Relaxed structures from a DFT study of the Lomer edge dislocation in GaSb (F-43m)

They can include metastable forms and reference structures, such as a clean host or a free molecule. Learned potentials proposed many of the starting structures, and made any amorphous part.

A clean dipole's atoms and cell (140 Ga and 140 Sb atoms), relaxed in r2SCAN:
280
Lattice="21.5309 -21.8072 -2.1832 21.5366 21.8072 2.1548 0 0 8.6746" pbc="T T T"
Ga 21.623 -19.485 -0.013
Sb 19.58 -17.879 -0.014
Sb 23.879 -17.927 -0.016
Ga 22.109 -13.262 -0.015
Ga 26.432 -13.282 -0.018
Ga 17.9 -13.155 -0.011
Ga 13.661 -12.992 -0.009
Sb 28.675 -11.764 -0.02
Sb 24.281 -11.701 -0.017
Sb 11.481 -11.573 -0.007
Sb 15.83 -11.575 -0.011
Sb 20.041 -11.642 -0.012
Ga 9.342 -7.245 -0.005
Ga 13.622 -7.243 -0.01
Ga 17.828 -7.109 -0.011
Ga 22.007 -7.007 -0.015
Ga 26.349 -7 -0.019
Ga 30.791 -6.878 -0.021
Ga 35.243 -6.878 -0.022
Sb 11.481 -5.81 -0.008
Sb 7.298 -5.65 -0.006
Sb 15.666 -5.651 -0.009
Sb 19.826 -5.446 -0.014
Sb 24.116 -5.441 -0.016
Sb 28.486 -5.387 -0.02
Sb 37.547 -5.387 -0.024
Sb 33.017 -5.237 -0.022
Ga 10.252 -1.354 -0.007
Ga 12.714 -1.354 -0.008
Ga 6.078 -0.876 -0.002
Ga 16.886 -0.875 -0.013
Ga 1.721 -0.8 -0.001
Ga 21.245 -0.8 -0.014
Ga 25.605 -0.759 -0.017
Ga 40.428 -0.758 -0.026
Ga 30.008 -0.692 -0.02
Ga 36.027 -0.691 -0.024
Ga 33.016 -10.15 2.147
Ga 28.662 -10.147 2.149
Sb 26.446 -8.581 2.15
Sb 30.835 -8.507 2.148
Ga 28.332 -3.81 2.149
Ga 37.702 -3.81 2.145
Ga 33.017 -3.604 2.147
Sb 40.044 -2.291 2.142
Sb 30.492 -2.196 2.149
Sb 35.542 -2.196 2.145
Ga 38.892 2.378 2.142
Ga 31.109 2.869 2.148
Ga 34.926 2.869 2.146
Sb 28.929 4.245 2.149
Sb 37.105 4.245 2.145
Sb 33.018 4.578 2.147
Ga 30.84 8.814 2.149
Sb 21.197 -21 2.155
Ga 24.096 -16.382 2.153
Ga 19.8 -16.348 2.155
Sb 26.348 -14.86 2.151
Sb 21.998 -14.802 2.153
Sb 17.832 -14.641 2.158
Ga 11.482 -10.122 2.161
Ga 15.818 -10.121 2.158
Ga 20.033 -10.136 2.156
Ga 24.275 -10.136 2.151
Sb 9.31 -8.691 2.163
Sb 13.652 -8.69 2.159
Sb 17.917 -8.588 2.158
Sb 22.125 -8.547 2.154
Ga 11.483 -4.383 2.161
Ga 7.417 -4.183 2.163
Ga 15.549 -4.183 2.159
Ga 19.612 -3.918 2.155
Ga 23.906 -3.893 2.152
Sb 9.534 -2.705 2.161
Sb 13.431 -2.708 2.161
Sb 5.573 -2.381 2.166
Sb 17.392 -2.38 2.156
Sb 21.654 -2.319 2.154
Sb 25.989 -2.291 2.152
Ga 8.905 2.088 2.165
Ga 14.062 2.089 2.157
Ga 4.431 2.277 2.169
Ga 18.536 2.277 2.154
Ga 22.875 2.322 2.153
Ga 27.144 2.376 2.152
Sb 11.483 3.401 2.162
Sb 6.787 3.755 2.165
Sb 16.18 3.755 2.158
Sb 20.619 3.881 2.156
Sb 24.918 3.926 2.154
Ga 9.306 8.379 2.163
Ga 13.664 8.379 2.161
Ga 18.068 8.524 2.158
Ga 22.391 8.545 2.154
Ga 26.599 8.651 2.151
Sb 11.485 10.023 2.162
Sb 15.825 10.043 2.16
Sb 20.219 10.105 2.157
Sb 24.459 10.166 2.152
Sb 28.669 10.231 2.15
Ga 26.674 14.699 2.151
Ga 18.154 14.807 2.159
Ga 22.494 14.8 2.155
Sb 20.385 16.366 2.156
Sb 24.674 16.361 2.154
Ga 21.623 -19.485 4.324
Sb 19.58 -17.879 4.323
Sb 23.879 -17.927 4.321
Ga 22.11 -13.262 4.323
Ga 26.432 -13.282 4.319
Ga 17.9 -13.155 4.326
Ga 13.661 -12.992 4.328
Sb 28.675 -11.764 4.317
Sb 24.281 -11.701 4.32
Sb 11.481 -11.573 4.33
Sb 15.83 -11.575 4.327
Sb 20.041 -11.642 4.325
Ga 9.342 -7.245 4.332
Ga 13.622 -7.244 4.328
Ga 17.828 -7.108 4.326
Ga 22.007 -7.007 4.322
Ga 26.349 -7 4.318
Ga 30.791 -6.878 4.317
Ga 35.243 -6.878 4.315
Sb 11.481 -5.811 4.33
Sb 7.298 -5.65 4.332
Sb 15.666 -5.65 4.328
Sb 19.826 -5.446 4.323
Sb 24.115 -5.441 4.321
Sb 28.486 -5.387 4.318
Sb 37.547 -5.387 4.314
Sb 33.017 -5.238 4.316
Ga 10.252 -1.353 4.33
Ga 12.714 -1.354 4.33
Ga 6.078 -0.876 4.335
Ga 16.886 -0.875 4.325
Ga 1.721 -0.801 4.337
Ga 21.245 -0.8 4.323
Ga 25.606 -0.759 4.32
Ga 40.428 -0.758 4.311
Ga 30.008 -0.692 4.318
Ga 36.027 -0.691 4.314
Sb 8.469 0.569 4.334
Sb 14.495 0.57 4.326
Sb 4.031 0.753 4.337
Sb 18.934 0.754 4.323
Sb 23.3 0.807 4.321
Sb 27.658 0.876 4.321
Sb 38.378 0.877 4.311
Sb 31.58 1.431 4.317
Sb 34.454 1.432 4.315
Ga 11.484 5.054 4.33
Ga 6.944 5.325 4.334
Ga 16.024 5.324 4.327
Ga 20.404 5.425 4.324
Ga 24.7 5.458 4.322
Ga 28.844 5.723 4.318
Ga 37.192 5.724 4.314
Ga 33.018 5.994 4.316
Sb 9.286 6.747 4.331
Sb 13.681 6.747 4.329
Sb 18.151 6.947 4.326
Sb 22.501 7.005 4.324
Sb 26.667 7.165 4.319
Sb 30.845 7.37 4.317
Sb 35.191 7.371 4.314
Ga 15.839 11.66 4.328
Ga 20.226 11.67 4.326
Ga 24.467 11.672 4.321
Ga 28.682 11.684 4.319
Sb 18.055 13.226 4.327
Sb 26.584 13.219 4.319
Sb 13.666 13.3 4.329
Sb 22.375 13.26 4.323
Ga 20.596 17.915 4.325
Ga 24.89 17.889 4.323
Sb 22.847 19.488 4.323
Sb 21.197 -21 6.493
Ga 24.096 -16.382 6.49
Ga 19.8 -16.348 6.492
Sb 26.348 -14.86 6.488
Sb 21.998 -14.802 6.491
Sb 17.832 -14.641 6.495
Ga 33.016 -10.15 6.484
Ga 11.482 -10.123 6.499
Ga 15.818 -10.121 6.495
Ga 20.033 -10.136 6.493
Ga 24.275 -10.136 6.489
Ga 28.662 -10.147 6.486
Sb 9.311 -8.691 6.501
Sb 13.652 -8.69 6.497
Sb 17.917 -8.588 6.495
Sb 26.446 -8.581 6.487
Sb 22.125 -8.548 6.491
Sb 30.835 -8.507 6.485
Ga 11.482 -4.383 6.498
Ga 7.417 -4.183 6.5
Ga 15.549 -4.182 6.497
Ga 19.612 -3.918 6.492
Ga 23.906 -3.893 6.489
Ga 28.332 -3.81 6.486
Ga 37.703 -3.81 6.482
Ga 33.018 -3.605 6.484
Sb 9.534 -2.705 6.499
Sb 13.431 -2.708 6.498
Sb 5.573 -2.381 6.504
Sb 17.392 -2.38 6.494
Sb 21.654 -2.319 6.492
Sb 25.989 -2.291 6.489
Sb 40.044 -2.291 6.48
Sb 30.492 -2.197 6.486
Sb 35.542 -2.196 6.482
Ga 8.905 2.088 6.503
Ga 14.061 2.089 6.495
Ga 4.431 2.277 6.506
Ga 18.536 2.278 6.491
Ga 22.875 2.322 6.49
Ga 27.143 2.376 6.49
Ga 38.892 2.378 6.479
Ga 31.109 2.869 6.485
Ga 34.926 2.869 6.484
Sb 11.483 3.401 6.499
Sb 6.787 3.755 6.502
Sb 16.18 3.755 6.496
Sb 20.619 3.881 6.493
Sb 24.918 3.927 6.491
Sb 28.929 4.244 6.487
Sb 37.105 4.245 6.483
Sb 33.018 4.578 6.484
Ga 9.306 8.379 6.5
Ga 13.664 8.378 6.498
Ga 18.068 8.525 6.495
Ga 22.392 8.545 6.492
Ga 26.599 8.651 6.488
Ga 30.84 8.814 6.486
Sb 11.485 10.023 6.499
Sb 15.825 10.043 6.497
Sb 20.219 10.105 6.495
Sb 24.459 10.166 6.489
Sb 28.669 10.231 6.488
Ga 26.674 14.699 6.488
Ga 18.154 14.807 6.496
Ga 22.494 14.8 6.493
Sb 20.385 16.366 6.494
Sb 24.674 16.361 6.491
Sb 38.378 0.877 8.648
Sb 8.469 0.568 8.672
Sb 14.495 0.569 8.663
Sb 4.031 0.753 8.675
Sb 18.934 0.754 8.66
Sb 23.299 0.807 8.659
Sb 27.658 0.875 8.658
Sb 31.58 1.432 8.654
Sb 34.454 1.432 8.652
Ga 11.484 5.053 8.668
Ga 6.944 5.325 8.671
Ga 16.024 5.325 8.664
Ga 20.404 5.425 8.661
Ga 24.7 5.458 8.66
Ga 28.844 5.724 8.655
Ga 37.192 5.724 8.651
Ga 33.018 5.993 8.653
Sb 9.286 6.747 8.669
Sb 13.681 6.746 8.666
Sb 18.151 6.947 8.664
Sb 22.501 7.005 8.661
Sb 26.667 7.165 8.657
Sb 30.845 7.37 8.655
Sb 35.19 7.371 8.652
Ga 15.839 11.66 8.666
Ga 20.226 11.67 8.663
Ga 24.467 11.672 8.658
Ga 28.682 11.685 8.657
Sb 18.055 13.226 8.665
Sb 26.584 13.219 8.657
Sb 13.666 13.3 8.667
Sb 22.375 13.26 8.661
Ga 20.596 17.915 8.663
Ga 24.89 17.889 8.66
Sb 22.847 19.488 8.66

A clean dipole's atoms and cell (140 Ga and 140 Sb atoms), relaxed in r2SCAN:
280
Lattice="22.1702 -21.7114 -2.0476 21.0446 21.7114 2.1405 0 0 8.6746" pbc="T T T"
Sb 4.34 -0.779 0.043
Sb 20.147 -19.402 0.135
Ga 18.449 -14.816 0.117
Ga 22.769 -14.763 0.13
Ga 27.111 -14.738 0.142
Sb 20.619 -13.255 0.116
Sb 16.389 -13.217 0.106
Sb 24.963 -13.179 0.127
Sb 29.322 -13.158 0.148
Ga 14.296 -8.69 0.09
Ga 18.493 -8.685 0.1
Ga 9.993 -8.645 0.083
Ga 22.775 -8.575 0.106
Ga 27.159 -8.373 0.116
Ga 31.6 -8.419 0.13
Sb 12.146 -7.245 0.08
Sb 16.369 -7.152 0.089
Sb 20.572 -7.092 0.096
Sb 7.964 -7.012 0.071
Sb 24.866 -6.925 0.102
Sb 33.886 -6.941 0.137
Sb 29.372 -6.774 0.118
Ga 13.466 -2.926 0.073
Ga 10.923 -2.754 0.07
Ga 17.901 -2.735 0.08
Ga 21.956 -2.368 0.085
Ga 6.504 -2.317 0.056
Ga 36.514 -2.295 0.119
Ga 40.897 -2.321 0.127
Ga 26.283 -2.238 0.087
Ga 32.055 -2.126 0.142
Sb 15.659 -1.384 0.071
Sb 8.883 -0.918 0.056
Sb 19.668 -0.836 0.072
Sb 38.766 -0.772 0.112
Sb 23.957 -0.715 0.08
Sb 34.373 -0.735 0.1
Sb 27.917 -0.198 0.06
Ga 22.273 -20.943 0.15
Sb 12.583 0.018 1.535
Ga 15.164 0.175 2.146
Ga 8.04 -5.535 2.245
Sb 6.09 -3.827 2.229
Ga 8.848 0.68 2.206
Ga 19.214 0.689 2.234
Ga 4.47 0.765 2.207
Ga 23.53 0.801 2.248
Sb 16.837 2.165 2.209
Sb 2.35 2.319 2.194
Sb 6.735 2.271 2.201
Sb 11.063 2.298 2.169
Sb 21.224 2.353 2.235
Sb 25.38 2.639 2.246
Sb 32.567 2.7 2.245
Sb 29.64 2.925 2.247
Ga 13.854 6.746 2.203
Ga 18.334 6.918 2.222
Ga 9.319 6.955 2.219
Ga 22.609 7.128 2.227
Ga 35.248 7.054 2.246
Ga 26.873 7.182 2.233
Ga 31.06 7.357 2.239
Sb 11.627 8.393 2.197
Sb 16.043 8.37 2.205
Sb 20.406 8.595 2.216
Sb 24.712 8.685 2.22
Sb 33.244 8.716 2.237
Sb 28.897 8.779 2.23
Ga 13.89 13.16 2.19
Ga 18.267 13.172 2.197
Ga 22.618 13.26 2.204
Ga 26.838 13.252 2.214
Sb 16.112 14.728 2.183
Sb 20.459 14.76 2.191
Sb 24.773 14.84 2.201
Ga 23.108 19.414 2.185
Sb 20.971 20.945 2.172
Ga 20.423 -17.878 2.303
Ga 24.761 -17.855 2.315
Sb 18.314 -16.338 2.289
Sb 22.633 -16.308 2.301
Sb 27.009 -16.306 2.311
Ga 16.423 -11.727 2.269
Ga 20.68 -11.72 2.279
Ga 25.019 -11.607 2.289
Ga 29.353 -11.556 2.302
Ga 12.177 -11.537 2.255
Sb 18.547 -10.192 2.267
Sb 14.352 -10.147 2.252
Sb 22.818 -10.128 2.273
Sb 27.178 -9.971 2.288
Sb 31.599 -10.042 2.299
Ga 12.097 -5.838 2.263
Ga 16.241 -5.707 2.269
Ga 20.444 -5.603 2.282
Ga 24.727 -5.362 2.27
Ga 33.929 -5.335 2.293
Ga 29.341 -5.134 2.281
Sb 14.096 -4.24 2.287
Sb 10.189 -4.086 2.26
Sb 18.26 -4.104 2.292
Sb 22.404 -3.884 2.261
Sb 36.249 -3.845 2.288
Sb 26.833 -3.725 2.266
Sb 31.755 -3.699 2.279
Ga 34.51 0.797 2.266
Ga 38.927 0.768 2.279
Ga 27.661 1.21 2.257
Sb 36.794 2.341 2.262
Ga 16.227 16.294 4.349
Sb 18.475 17.85 4.345
Sb 16.388 -13.21 4.443
Ga 9.984 -8.664 4.421
Ga 14.299 -8.719 4.428
Ga 18.504 -8.703 4.438
Ga 22.797 -8.597 4.445
Sb 12.145 -7.284 4.418
Sb 16.375 -7.185 4.427
Sb 20.596 -7.127 4.434
Sb 7.958 -7.028 4.409
Sb 24.871 -6.928 4.442
Sb 29.374 -6.774 4.448
Ga 13.381 -2.797 4.41
Ga 10.878 -2.665 4.407
Ga 17.731 -2.595 4.413
Ga 21.932 -2.366 4.423
Ga 6.498 -2.306 4.392
Ga 26.274 -2.237 4.436
Ga 32.054 -2.124 4.411
Sb 15.448 -1.187 4.405
Sb 8.857 -0.874 4.393
Sb 4.333 -0.773 4.38
Sb 19.632 -0.827 4.41
Sb 38.765 -0.772 4.449
Sb 23.941 -0.715 4.423
Sb 34.373 -0.736 4.438
Ga 16.385 3.666 4.392
Ga 6.98 3.817 4.373
Ga 11.54 3.754 4.382
Ga 37.154 3.849 4.43
Ga 20.788 3.867 4.4
Ga 24.935 4.131 4.379
Ga 33.002 4.178 4.406
Sb 13.94 5.108 4.378
Sb 9.285 5.328 4.368
Sb 18.473 5.342 4.39
Sb 22.743 5.608 4.387
Sb 35.201 5.563 4.419
Sb 26.976 5.715 4.409
Sb 31.125 5.957 4.424
Ga 11.625 10.017 4.36
Ga 16.033 9.969 4.372
Ga 20.4 10.136 4.384
Ga 24.681 10.196 4.383
Ga 28.869 10.224 4.395
Sb 13.852 11.564 4.359
Sb 18.192 11.606 4.369
Sb 31.045 11.613 4.389
Sb 22.541 11.722 4.374
Sb 26.774 11.765 4.381
Ga 20.606 16.307 4.359
Ga 24.925 16.365 4.37
Sb 22.811 17.89 4.356
Ga 22.275 -20.945 4.488
Sb 20.148 -19.404 4.473
Ga 18.448 -14.811 4.454
Ga 22.767 -14.759 4.466
Ga 27.108 -14.734 4.474
Sb 20.617 -13.249 4.452
Sb 24.96 -13.173 4.462
Sb 29.321 -13.157 4.461
Ga 27.163 -8.374 4.457
Ga 31.602 -8.419 4.463
Sb 33.886 -6.939 4.454
Ga 36.514 -2.296 4.453
Ga 40.896 -2.321 4.464
Sb 27.919 -0.204 4.454
Ga 29.176 4.302 4.454
Ga 30.342 -0.703 5.366
Sb 14.098 -4.239 6.539
Sb 18.262 -4.1 6.544
Ga 4.471 0.764 6.549
Sb 2.351 2.318 6.533
Sb 6.736 2.27 6.548
Ga 13.856 6.745 6.547
Ga 9.318 6.957 6.511
Sb 11.628 8.392 6.527
Sb 16.045 8.369 6.542
Sb 20.42 8.582 6.55
Ga 13.889 13.161 6.521
Ga 18.265 13.176 6.533
Ga 22.618 13.257 6.543
Sb 16.11 14.731 6.521
Sb 20.46 14.759 6.529
Sb 24.77 14.837 6.54
Ga 23.105 19.415 6.522
Sb 20.969 20.946 6.509
Ga 20.419 -17.878 6.639
Sb 18.311 -16.338 6.624
Sb 22.625 -16.305 6.636
Sb 26.991 -16.297 6.647
Ga 16.424 -11.727 6.612
Ga 20.681 -11.721 6.622
Ga 25.024 -11.608 6.633
Ga 29.37 -11.577 6.64
Ga 12.178 -11.538 6.609
Sb 18.548 -10.193 6.614
Sb 14.352 -10.148 6.607
Sb 22.821 -10.13 6.621
Sb 27.19 -9.981 6.627
Sb 31.601 -10.041 6.637
Ga 12.097 -5.837 6.569
Ga 16.244 -5.705 6.581
Ga 20.445 -5.601 6.58
Ga 8.041 -5.535 6.569
Ga 24.732 -5.36 6.606
Ga 33.959 -5.379 6.632
Ga 29.383 -5.152 6.617
Sb 10.19 -4.085 6.555
Sb 22.407 -3.883 6.592
Sb 6.091 -3.826 6.561
Sb 36.251 -3.845 6.626
Sb 26.849 -3.736 6.601
Sb 31.796 -3.744 6.616
Ga 8.849 0.678 6.574
Ga 19.193 0.685 6.579
Ga 23.495 0.804 6.587
Ga 34.511 0.796 6.604
Ga 38.93 0.765 6.616
Ga 27.41 1.227 6.59
Sb 16.824 2.163 6.584
Sb 11.069 2.289 6.596
Sb 36.797 2.338 6.599
Sb 21.196 2.353 6.576
Sb 25.256 2.728 6.582
Sb 32.585 2.706 6.581
Sb 29.619 2.782 6.583
Ga 18.338 6.917 6.552
Ga 22.63 7.108 6.564
Ga 35.248 7.059 6.584
Ga 26.864 7.194 6.57
Ga 31.081 7.393 6.577
Sb 24.71 8.697 6.557
Sb 33.262 8.743 6.574
Sb 28.898 8.785 6.567
Ga 26.831 13.243 6.551
Ga 24.751 -17.852 6.651
Ga 15.159 0.167 6.665
Sb 12.579 0.008 7.266
Ga 30.344 -0.705 7.855
Ga 16.372 3.708 8.731
Ga 6.959 3.834 8.708
Ga 11.397 3.874 8.716
Ga 20.784 3.871 8.742
Ga 29.175 4.301 8.712
Sb 13.89 5.112 8.716
Sb 9.205 5.425 8.703
Sb 18.472 5.36 8.728
Sb 22.742 5.608 8.747
Sb 26.975 5.714 8.734
Sb 31.124 5.957 8.731
Ga 11.624 10.013 8.697
Ga 16.032 9.972 8.708
Ga 20.397 10.132 8.715
Ga 24.68 10.196 8.729
Ga 28.869 10.224 8.736
Sb 13.848 11.567 8.695
Sb 18.192 11.607 8.702
Sb 31.045 11.613 8.736
Sb 22.539 11.72 8.714
Sb 26.774 11.764 8.725
Ga 16.228 16.295 8.688
Ga 20.606 16.308 8.695
Ga 24.926 16.366 8.705
Sb 18.476 17.851 8.682
Sb 22.812 17.89 8.692
Ga 37.152 3.849 8.765
Ga 24.934 4.129 8.781
Ga 33.001 4.178 8.754
Sb 35.2 5.563 8.752

A clean dipole's atoms and cell (140 Ga and 140 Sb atoms), relaxed in r2SCAN:
280
Lattice="22.1571 -21.8236 -2.1444 20.9096 21.8236 2.1475 0 0 8.6746" pbc="T T T"
Ga 21.898 -21.06 0.036
Sb 24.143 -19.504 0.032
Ga 18.064 -14.901 0.031
Ga 22.37 -14.851 0.03
Ga 26.698 -14.824 0.024
Sb 16.009 -13.291 0.034
Sb 20.226 -13.331 0.03
Sb 24.554 -13.258 0.023
Sb 28.887 -13.219 0.023
Ga 13.917 -8.752 0.034
Ga 9.614 -8.708 0.037
Ga 18.103 -8.746 0.032
Ga 22.376 -8.638 0.022
Ga 31.149 -8.467 0.012
Ga 26.731 -8.426 0.014
Sb 11.765 -7.308 0.041
Sb 15.983 -7.206 0.032
Sb 7.59 -7.066 0.038
Sb 20.179 -7.149 0.026
Sb 24.45 -6.968 0.019
Sb 33.429 -6.987 0.024
Sb 28.93 -6.815 0.016
Ga 17.502 -2.771 0.011
Ga 21.546 -2.399 0.021
Ga 6.116 -2.347 0.018
Ga 25.856 -2.251 0.009
Ga 36.024 -2.312 0.017
Ga 40.394 -2.339 0.017
Ga 31.585 -2.166 0.046
Sb 15.261 -1.409 0.001
Sb 8.485 -0.938 -0.009
Sb 19.263 -0.862 0.025
Sb 3.966 -0.79 0.014
Sb 38.268 -0.78 0.013
Sb 23.53 -0.725 0.014
Sb 33.885 -0.744 0.011
Sb 27.473 -0.193 -0.012
Ga 13.056 -2.891 0.071
Ga 10.524 -2.746 0.058
Sb 13.038 1.448 1.001
Sb 10.602 2.291 2.102
Ga 13.408 6.787 2.145
Ga 20.04 -17.98 2.201
Ga 24.367 -17.959 2.199
Sb 17.937 -16.43 2.2
Sb 22.243 -16.403 2.199
Sb 26.606 -16.401 2.189
Ga 16.039 -11.797 2.2
Ga 20.283 -11.792 2.196
Ga 24.609 -11.684 2.189
Ga 11.806 -11.604 2.197
Ga 28.914 -11.612 2.177
Sb 18.155 -10.253 2.199
Sb 13.974 -10.207 2.198
Sb 22.417 -10.194 2.187
Sb 31.15 -10.089 2.178
Sb 26.748 -10.025 2.183
Ga 11.708 -5.88 2.212
Ga 15.848 -5.758 2.213
Ga 20.047 -5.65 2.208
Ga 7.653 -5.584 2.211
Ga 24.311 -5.398 2.189
Ga 33.466 -5.379 2.182
Ga 28.894 -5.176 2.183
Sb 13.707 -4.282 2.239
Sb 9.795 -4.131 2.226
Sb 17.863 -4.149 2.219
Sb 5.712 -3.862 2.191
Sb 21.993 -3.915 2.196
Sb 35.767 -3.868 2.183
Sb 26.403 -3.745 2.185
Sb 31.297 -3.74 2.182
Ga 14.917 0.034 2.166
Ga 8.454 0.59 2.17
Ga 18.863 0.662 2.198
Ga 4.11 0.761 2.179
Ga 23.111 0.796 2.186
Ga 34.013 0.797 2.18
Ga 38.423 0.766 2.181
Ga 27.208 1.218 2.185
Sb 16.516 2.124 2.2
Sb 6.386 2.266 2.169
Sb 36.293 2.348 2.178
Sb 40.683 2.313 2.18
Sb 20.825 2.365 2.184
Sb 24.935 2.656 2.187
Sb 32.08 2.719 2.179
Sb 29.157 2.956 2.186
Ga 17.872 6.932 2.172
Ga 8.889 7.004 2.168
Ga 34.739 7.082 2.181
Ga 22.133 7.153 2.182
Ga 26.38 7.228 2.184
Ga 30.565 7.394 2.182
Sb 11.19 8.445 2.158
Sb 15.594 8.409 2.162
Sb 19.931 8.627 2.177
Sb 24.221 8.733 2.18
Sb 28.405 8.824 2.184
Sb 32.743 8.759 2.183
Ga 13.438 13.217 2.162
Ga 17.794 13.234 2.165
Ga 22.123 13.318 2.173
Ga 26.333 13.307 2.18
Sb 15.646 14.802 2.161
Sb 19.975 14.835 2.164
Sb 24.271 14.903 2.173
Ga 22.606 19.507 2.164
Sb 20.474 21.048 2.16
Sb 28.884 -13.214 4.331
Ga 31.151 -8.469 4.347
Sb 33.429 -6.987 4.341
Sb 28.933 -6.817 4.348
Ga 31.581 -2.165 4.317
Sb 38.265 -0.779 4.35
Sb 33.882 -0.744 4.348
Ga 15.96 3.657 4.348
Ga 6.591 3.833 4.336
Ga 11.106 3.797 4.284
Ga 36.647 3.862 4.347
Ga 24.467 4.146 4.323
Ga 32.506 4.196 4.346
Sb 13.508 5.14 4.315
Sb 8.867 5.376 4.313
Sb 18.021 5.362 4.348
Sb 22.276 5.63 4.342
Ga 15.581 10.013 4.329
Ga 11.179 10.077 4.317
Ga 19.921 10.171 4.348
Ga 24.189 10.247 4.346
Sb 13.405 11.618 4.326
Sb 17.726 11.664 4.335
Sb 22.05 11.775 4.341
Sb 26.28 11.82 4.349
Ga 15.753 16.372 4.33
Ga 20.115 16.386 4.333
Ga 24.417 16.437 4.34
Sb 17.99 17.94 4.329
Sb 22.313 17.976 4.332
Ga 21.892 -21.061 4.373
Sb 24.131 -19.503 4.37
Ga 18.066 -14.899 4.368
Ga 22.371 -14.85 4.366
Ga 26.699 -14.826 4.357
Sb 16.012 -13.287 4.371
Sb 20.227 -13.329 4.365
Sb 24.555 -13.257 4.359
Ga 13.914 -8.769 4.373
Ga 18.108 -8.756 4.372
Ga 9.615 -8.71 4.376
Ga 22.393 -8.656 4.359
Ga 26.735 -8.428 4.355
Sb 11.768 -7.316 4.377
Sb 15.983 -7.226 4.378
Sb 20.198 -7.178 4.359
Sb 7.59 -7.07 4.381
Sb 24.454 -6.97 4.357
Ga 12.974 -2.888 4.388
Ga 10.473 -2.725 4.389
Ga 17.365 -2.656 4.354
Ga 21.524 -2.401 4.368
Ga 6.105 -2.346 4.363
Ga 25.845 -2.252 4.359
Ga 36.022 -2.312 4.351
Ga 40.391 -2.338 4.353
Sb 15.05 -1.299 4.394
Sb 8.461 -0.92 4.375
Sb 19.234 -0.854 4.374
Sb 3.96 -0.786 4.35
Sb 23.512 -0.725 4.361
Sb 27.465 -0.195 4.382
Ga 20.333 3.874 4.351
Ga 28.683 4.343 4.387
Sb 34.701 5.587 4.353
Sb 26.487 5.756 4.356
Sb 30.638 5.989 4.365
Ga 28.371 10.271 4.352
Sb 30.542 11.668 4.353
Ga 29.882 -0.731 5.273
Ga 8.89 7.019 6.448
Ga 20.033 -17.98 6.538
Ga 24.351 -17.957 6.537
Sb 17.932 -16.43 6.536
Sb 22.231 -16.4 6.536
Sb 26.58 -16.395 6.531
Ga 16.04 -11.798 6.541
Ga 20.287 -11.795 6.536
Ga 24.614 -11.684 6.53
Ga 11.805 -11.606 6.547
Ga 28.934 -11.637 6.517
Sb 18.159 -10.256 6.542
Sb 13.973 -10.209 6.546
Sb 22.419 -10.194 6.532
Sb 31.157 -10.093 6.517
Sb 26.762 -10.037 6.522
Ga 11.718 -5.885 6.544
Ga 15.848 -5.741 6.535
Ga 20.058 -5.658 6.512
Ga 7.665 -5.573 6.546
Ga 24.321 -5.4 6.525
Ga 33.498 -5.424 6.52
Ga 28.938 -5.191 6.519
Sb 17.88 -4.152 6.488
Sb 5.71 -3.867 6.529
Sb 22.004 -3.921 6.53
Sb 35.77 -3.868 6.521
Sb 26.422 -3.756 6.521
Sb 31.344 -3.784 6.52
Ga 8.463 0.693 6.518
Ga 18.764 0.667 6.541
Ga 4.09 0.757 6.519
Ga 23.051 0.802 6.526
Ga 34.011 0.794 6.517
Ga 38.422 0.763 6.519
Ga 26.957 1.235 6.522
Sb 16.385 2.158 6.55
Sb 6.345 2.276 6.509
Sb 10.651 2.333 6.499
Sb 36.292 2.346 6.515
Sb 40.679 2.313 6.517
Sb 20.747 2.357 6.527
Sb 24.799 2.739 6.524
Sb 32.081 2.714 6.516
Sb 29.117 2.834 6.523
Ga 13.405 6.788 6.495
Ga 17.875 6.93 6.522
Ga 22.153 7.137 6.52
Ga 34.742 7.088 6.518
Ga 26.371 7.235 6.521
Ga 30.584 7.426 6.519
Sb 15.595 8.408 6.495
Sb 11.191 8.453 6.477
Sb 19.944 8.614 6.515
Sb 24.22 8.742 6.517
Sb 28.404 8.826 6.521
Sb 32.76 8.782 6.519
Ga 13.438 13.217 6.493
Ga 17.793 13.237 6.503
Ga 22.124 13.316 6.51
Ga 26.332 13.304 6.521
Sb 15.644 14.803 6.499
Sb 19.976 14.834 6.502
Sb 24.272 14.902 6.508
Ga 22.602 19.507 6.499
Sb 20.471 21.048 6.497
Sb 13.702 -4.266 6.551
Sb 9.816 -4.123 6.556
Ga 14.747 0.143 6.575
Sb 12.184 0.076 7.303
Ga 29.888 -0.727 7.768
Sb 8.748 5.493 8.636
Ga 15.876 3.667 8.725
Ga 6.558 3.843 8.673
Ga 10.898 3.929 8.653
Ga 20.317 3.879 8.694
Ga 36.644 3.863 8.682
Ga 24.462 4.146 8.724
Ga 32.504 4.197 8.686
Ga 28.681 4.342 8.659
Sb 13.42 5.158 8.655
Sb 17.988 5.351 8.689
Sb 22.268 5.629 8.699
Sb 34.699 5.588 8.684
Sb 26.483 5.755 8.685
Sb 30.635 5.989 8.675
Ga 15.577 10.012 8.665
Ga 11.184 10.064 8.658
Ga 19.92 10.172 8.679
Ga 24.187 10.244 8.689
Ga 28.371 10.27 8.689
Sb 13.402 11.621 8.664
Sb 17.724 11.662 8.669
Sb 30.542 11.666 8.692
Sb 22.05 11.776 8.68
Sb 26.277 11.816 8.689
Ga 15.756 16.374 8.668
Ga 20.117 16.387 8.67
Ga 24.416 16.432 8.677
Sb 17.993 17.94 8.666
Sb 22.316 17.977 8.669
